Relaxed structures: I41/amd YSi2(001) on P63mc BeO(10-10)

3 cells of YSi2(001) on 4 of BeO(10-10), with [1-10] along [1-210]; the film is strained by +4.1% and −3.8% in the plane and +0.1% along its normal. The learned potential PET-MAD placed the film on the substrate, for up to three pairs of terminations. DFT then relaxed up to 6 Å on each side of the interface, with the rest of the substrate held and the rest of the film rigid, and the same atoms of each slab alone.

The strained slab of I41/amd YSi2(001) alone (24 Si and 12 Y atoms), relaxed in r2SCAN+rVV10:
36
Lattice="-5.3774 0 0 -2.6887 -8.7324 0 0 0 26.88" pbc="T T F"
Si -4.035 -6.009 7.004
Si -1.347 -3.099 7.004
Si -4.035 -0.188 7.004
Y -6.723 -6.01 8.133
Y -4.035 -3.099 8.133
Y -1.346 -0.188 8.133
Si -4.033 -6.011 9.29
Si -1.345 -3.1 9.29
Si -4.033 -0.19 9.29
Si -2.689 -7.467 10.511
Si -5.378 -4.556 10.511
Si -2.689 -1.645 10.511
Y -5.378 -7.466 11.697
Y -2.69 -4.555 11.697
Y -5.378 -1.644 11.697
Si -2.69 -7.465 12.811
Si -5.379 -4.554 12.811
Si -2.69 -1.643 12.811
Si -6.721 -6.01 14.061
Si -4.033 -3.099 14.061
Si -1.344 -0.188 14.061
Y -4.033 -6.013 15.18
Y -1.344 -3.102 15.18
Y -4.033 -0.191 15.18
Si -6.721 -6.017 16.376
Si -4.033 -3.106 16.376
Si -1.344 -0.195 16.376
Si -5.372 -7.467 17.618
Si -2.684 -4.556 17.618
Si -5.373 -1.646 17.618
Y -2.688 -7.466 18.81
Y -5.376 -4.555 18.81
Y -2.688 -1.645 18.81
Si -5.378 -7.464 19.911
Si -2.69 -4.553 19.911
Si -5.378 -1.643 19.911
